Relaxed point defects in Ba2GaSe4 (P21/c)

Each is one defect in a periodic cell, named by the atoms that it adds and removes. Nearby atoms may have rearranged, and its site needn't be the most stable one. Unless it was free, the lattice is the bulk crystal's, which may come from another functional.

Se in place of one Ga atom (Ba32Ga15Se65, charge -3), loosely relaxed in r2SCAN+rVV10:
112
Lattice="0 -12.8757 0 -13.2289 0 0.0012 5.1139 0 -19.9756" pbc="T T T"
Se 3.602 -11.326 -19.706
Se -0.126 -8.069 -19.673
Se -0.109 -1.639 -19.688
Se 3.629 -4.897 -19.629
Ba 0.168 -11.331 -19.056
Ba 3.274 -1.627 -19.109
Ba 3.2 -8.148 -18.979
Ba 0.279 -4.845 -18.82
Ga -3.544 -10.744 -18.055
Ga -6.036 -7.581 -17.96
Ga -3.546 -4.345 -18.007
Ga -6.014 -1.151 -17.994
Se -3.776 -8.353 -17.66
Se -3.772 -1.936 -17.663
Se -5.739 -11.626 -17.508
Se -5.781 -5.186 -17.45
Se -7.848 -1.746 -16.668
Se -7.841 -8.204 -16.599
Se 1.707 -12.867 -16.505
Se -1.91 -11.366 -16.468
Se 1.708 -10.097 -16.509
Se 1.703 -6.658 -16.527
Se 1.767 -2.861 -16.515
Se -1.9 -4.902 -16.395
Ba -8.646 -11.405 -16.19
Ba -8.882 -4.892 -16.217
Ba -0.985 -8.195 -15.822
Ba -1.067 -1.649 -15.717
Ba -4.36 -11.357 -14.327
Ba -4.383 -4.902 -14.313
Ba 3.067 -8.183 -14.05
Ba 3.14 -1.686 -13.823
Se -3.67 -8.13 -13.659
Se -3.655 -1.696 -13.581
Se -7.325 -6.076 -13.47
Se -7.277 -12.574 -13.389
Se -7.272 -10.18 -13.413
Se -7.29 -3.68 -13.446
Se 2.398 -4.931 -13.215
Se 2.447 -11.445 -13.088
Se 0.173 -8.47 -12.559
Se 0.197 -1.992 -12.485
Se -1.752 -11.617 -12.312
Se -1.761 -5.177 -12.315
Ga 0.508 -10.848 -11.957
Ga -2.028 -7.584 -12.035
Ga 0.495 -4.392 -11.994
Ga -2.014 -1.134 -11.955
Ba -5.738 -8.11 -11.049
Ba -5.74 -1.663 -11.005
Se -9.491 -8.137 -10.836
Ba -8.892 -4.983 -10.649
Ba -8.838 -11.278 -10.528
Se -5.484 -4.86 -10.265
Se -5.485 -11.312 -10.196
Se -9.098 -1.707 -10.245
Se -2.619 -8.043 -9.775
Se -2.572 -1.595 -9.698
Se 0.975 -11.175 -9.576
Se 0.998 -4.744 -9.615
Ba 0.707 -7.968 -9.297
Ba 0.856 -1.538 -9.217
Ba -2.384 -11.241 -8.986
Ba -2.38 -4.799 -9.011
Se -8.759 -7.852 -8.42
Ga -5.984 -5.357 -7.982
Ga -6.061 -11.868 -7.923
Ga -8.485 -2.045 -7.911
Se -6.195 -7.739 -7.76
Se -6.164 -1.427 -7.735
Se -8.194 -4.436 -7.369
Se -8.196 -11.129 -7.276
Se -10.551 -7.918 -6.736
Se -10.401 -1.531 -6.617
Se -0.826 -9.155 -6.497
Se -0.86 -6.756 -6.509
Se -0.802 -2.745 -6.505
Se -0.771 -0.349 -6.499
Se -4.342 -11.246 -6.36
Ba -11.179 -11.179 -6.311
Ba -11.275 -4.751 -6.273
Se -4.341 -4.757 -6.346
Ba -3.754 -8.008 -5.625
Ba -3.705 -1.548 -5.617
Ba -6.942 -11.161 -4.318
Ba -6.908 -4.745 -4.276
Ba 0.547 -7.943 -3.728
Ba 0.615 -1.51 -3.743
Se -6.29 -7.946 -3.557
Se -6.281 -1.532 -3.571
Se -9.878 -12.335 -3.496
Se -9.902 -9.939 -3.487
Se -9.866 -5.986 -3.484
Se -9.877 -3.591 -3.511
Se -0.252 -11.141 -3.394
Se -0.263 -4.692 -3.322
Se -2.392 -1.24 -2.486
Se -4.324 -10.895 -2.371
Se -2.394 -7.677 -2.424
Se -4.346 -4.497 -2.255
Ga -2.084 -11.701 -2.032
Ga -2.091 -5.278 -1.956
Ga -4.63 -8.518 -1.936
Ga -4.621 -2.104 -1.946
Ba -8.346 -7.982 -0.973
Ba -8.33 -1.564 -0.985
Ba -11.526 -11.162 -0.783
Ba -11.493 -4.744 -0.746
Se -11.704 -1.508 -0.367
Se -8.129 -11.22 -0.341
Se -11.742 -7.948 -0.318
Se -8.095 -4.789 -0.29

Se in place of one Ga atom (Ba32Ga15Se65, charge -5), loosely relaxed in r2SCAN+rVV10:
112
Lattice="0 -12.8757 0 -13.2289 0 0.0012 5.1139 0 -19.9756" pbc="T T T"
Se 3.624 -11.311 -19.714
Se -0.12 -1.623 -19.694
Se -0.105 -8.076 -19.616
Se 3.647 -4.882 -19.616
Ba 0.168 -11.327 -19.08
Ba 3.271 -1.612 -19.094
Ba 3.234 -8.138 -18.989
Ba 0.291 -4.829 -18.827
Ga -3.548 -10.734 -18.068
Ga -3.539 -4.313 -18.025
Ga -6.025 -1.148 -18.006
Ga -6.056 -7.539 -17.934
Se -3.767 -1.907 -17.713
Se -3.813 -8.354 -17.601
Se -5.746 -11.615 -17.54
Se -5.787 -5.139 -17.474
Se -7.842 -1.716 -16.624
Se 1.708 -12.745 -16.492
Se -1.913 -11.346 -16.467
Se 1.703 -10.084 -16.509
Se -7.848 -8.173 -16.55
Se 1.697 -6.701 -16.532
Se 1.766 -2.882 -16.514
Se -1.905 -4.883 -16.39
Ba -8.623 -11.378 -16.198
Ba -8.901 -4.875 -16.228
Ba -1.011 -8.176 -15.837
Ba -1.056 -1.633 -15.782
Ba -4.371 -11.33 -14.353
Ba -4.398 -4.881 -14.336
Ba 3.063 -8.175 -14.078
Ba 3.13 -1.664 -13.848
Se -3.689 -8.106 -13.649
Se -3.666 -1.668 -13.613
Se -7.325 -6.071 -13.46
Se -7.279 -12.538 -13.384
Se -7.272 -10.145 -13.391
Se -7.296 -3.674 -13.445
Se 2.38 -4.906 -13.243
Se 2.434 -11.431 -13.078
Se 0.15 -8.455 -12.594
Se 0.173 -1.977 -12.53
Se -1.777 -11.58 -12.301
Se -1.787 -5.15 -12.306
Ga -2.03 -7.557 -12.039
Ga 0.483 -4.376 -12.001
Ga -2.025 -1.101 -11.985
Ga 0.495 -10.825 -11.938
Se -9.677 -8.11 -10.951
Ba -5.717 -8.09 -11.006
Ba -5.747 -1.646 -11.003
Ba -8.918 -4.979 -10.657
Ba -8.864 -11.214 -10.487
Se -9.073 -1.69 -10.299
Se -5.494 -11.294 -10.176
Se -5.487 -4.849 -10.246
Se -2.613 -8.03 -9.781
Se -2.578 -1.582 -9.728
Se 0.948 -11.153 -9.568
Se 0.977 -4.722 -9.638
Ba 0.696 -7.945 -9.31
Ba 0.85 -1.522 -9.241
Ba -2.385 -4.778 -8.966
Ba -2.393 -11.235 -8.94
Se -8.673 -7.88 -8.651
Ga -6.066 -11.865 -7.891
Ga -5.972 -5.375 -7.949
Ga -8.485 -2.056 -7.945
Se -6.107 -7.748 -7.702
Se -6.16 -1.426 -7.739
Se -8.196 -4.453 -7.394
Se -8.191 -11.104 -7.259
Se -10.363 -7.889 -6.968
Se -10.419 -1.522 -6.726
Se -0.767 -9.135 -6.505
Se -0.796 -6.733 -6.512
Se -0.765 -2.749 -6.523
Se -0.736 -0.349 -6.502
Se -4.365 -11.241 -6.317
Se -4.365 -4.74 -6.297
Ba -11.096 -11.153 -6.108
Ba -11.177 -4.752 -6.071
Ba -3.719 -7.992 -5.567
Ba -3.676 -1.545 -5.593
Ba -7.095 -11.111 -4.217
Ba -7.077 -4.762 -4.185
Ba 0.429 -7.931 -3.652
Ba 0.791 -1.501 -3.734
Se -6.229 -1.519 -3.596
Se -9.894 -9.275 -3.518
Se -6.243 -7.93 -3.512
Se -9.863 -6.64 -3.527
Se -9.872 -12.455 -3.436
Se -0.29 -11.131 -3.427
Se -9.891 -3.459 -3.436
Se -0.308 -4.674 -3.327
Se -2.35 -1.259 -2.473
Se -4.332 -10.913 -2.368
Se -2.43 -7.663 -2.354
Se -4.37 -4.489 -2.241
Ga -2.084 -11.723 -2.032
Ga -4.607 -2.081 -1.951
Ga -4.64 -8.542 -1.885
Ga -2.114 -5.248 -1.937
Ba -8.435 -1.55 -1.168
Ba -11.432 -11.146 -0.931
Ba -8.341 -7.974 -0.926
Ba -11.4 -4.778 -0.892
Se -8.102 -11.203 -0.335
Se -8.042 -4.784 -0.28
Se -11.778 -1.518 -0.327
Se -11.782 -7.956 -0.244

Se in place of one Ga atom (Ba32Ga15Se65, charge -4, atomic moments summing to 0.6 μB), loosely relaxed in r2SCAN+rVV10:
112
Lattice="0 -12.8757 0 -13.2289 0 0.0012 5.1139 0 -19.9756" pbc="T T T"
Se 3.603 -11.327 -19.708
Se -0.126 -8.074 -19.676
Se -0.116 -1.641 -19.688
Se 3.628 -4.896 -19.623
Ba 0.164 -11.328 -19.075
Ba 3.267 -1.626 -19.095
Ba 3.206 -8.15 -18.997
Ba 0.28 -4.851 -18.822
Ga -3.545 -10.738 -18.064
Ga -6.043 -7.577 -17.953
Ga -3.546 -4.344 -18.007
Ga -6.022 -1.153 -17.982
Se -3.781 -8.346 -17.672
Se -3.775 -1.935 -17.673
Se -5.74 -11.623 -17.513
Se -5.787 -5.18 -17.452
Se -7.85 -8.198 -16.586
Se -7.854 -1.739 -16.64
Se 1.701 -12.81 -16.505
Se -1.911 -11.358 -16.47
Se 1.703 -10.095 -16.513
Se 1.7 -6.695 -16.534
Se 1.764 -2.882 -16.517
Se -1.899 -4.899 -16.388
Ba -8.641 -11.397 -16.199
Ba -8.898 -4.896 -16.226
Ba -0.998 -8.193 -15.833
Ba -1.057 -1.646 -15.75
Ba -4.361 -11.355 -14.336
Ba -4.387 -4.9 -14.32
Ba 3.062 -8.186 -14.057
Ba 3.133 -1.684 -13.844
Se -3.674 -8.128 -13.654
Se -3.655 -1.691 -13.598
Se -7.325 -6.083 -13.472
Se -7.294 -3.687 -13.454
Se -7.279 -12.566 -13.393
Se -7.271 -10.172 -13.412
Se 2.391 -4.931 -13.227
Se 2.442 -11.445 -13.087
Se 0.165 -8.468 -12.57
Se 0.188 -1.995 -12.51
Se -1.757 -11.609 -12.305
Se -1.77 -5.173 -12.306
Ga -2.029 -7.58 -12.03
Ga 0.493 -4.393 -11.994
Ga -2.016 -1.128 -11.968
Ga 0.507 -10.842 -11.945
Ba -5.735 -8.108 -11.034
Ba -5.741 -1.663 -11.008
Se -9.535 -8.137 -10.878
Ba -8.899 -4.99 -10.653
Ba -8.845 -11.266 -10.517
Se -5.482 -4.86 -10.26
Se -9.086 -1.709 -10.279
Se -5.485 -11.311 -10.193
Se -2.615 -8.044 -9.771
Se -2.573 -1.597 -9.712
Se 0.973 -11.169 -9.57
Se 0.996 -4.739 -9.623
Ba 0.713 -7.962 -9.297
Ba 0.849 -1.536 -9.236
Ba -2.382 -11.244 -8.962
Ba -2.375 -4.798 -8.986
Se -8.738 -7.861 -8.478
Ga -5.98 -5.364 -7.969
Ga -6.061 -11.869 -7.913
Ga -8.484 -2.053 -7.935
Se -6.161 -7.744 -7.744
Se -6.162 -1.429 -7.74
Se -8.197 -4.444 -7.382
Se -8.195 -11.128 -7.276
Se -10.491 -7.906 -6.805
Se -10.414 -1.53 -6.687
Se -0.79 -9.148 -6.491
Se -0.823 -6.748 -6.504
Se -0.786 -2.749 -6.512
Se -0.756 -0.352 -6.5
Se -4.354 -11.246 -6.342
Se -4.353 -4.752 -6.326
Ba -11.145 -11.181 -6.223
Ba -11.235 -4.74 -6.182
Ba -3.728 -8.003 -5.608
Ba -3.694 -1.548 -5.606
Ba -7.005 -11.156 -4.281
Ba -6.975 -4.745 -4.244
Ba 0.578 -7.938 -3.691
Ba 0.667 -1.508 -3.729
Se -6.265 -7.944 -3.562
Se -6.257 -1.533 -3.573
Se -9.874 -12.451 -3.451
Se -9.907 -9.796 -3.472
Se -9.872 -6.126 -3.474
Se -9.879 -3.479 -3.451
Se -0.266 -11.139 -3.401
Se -0.279 -4.684 -3.317
Se -2.379 -1.256 -2.474
Se -4.326 -10.906 -2.376
Se -2.387 -7.681 -2.413
Se -4.358 -4.511 -2.245
Ga -2.085 -11.716 -2.036
Ga -2.098 -5.279 -1.952
Ga -4.625 -8.525 -1.937
Ga -4.614 -2.112 -1.943
Ba -8.38 -7.987 -1.026
Ba -8.374 -1.568 -1.042
Ba -11.498 -11.171 -0.832
Ba -11.465 -4.752 -0.79
Se -8.118 -11.223 -0.336
Se -11.776 -7.956 -0.287
Se -8.078 -4.798 -0.275
Se -11.744 -1.515 -0.329
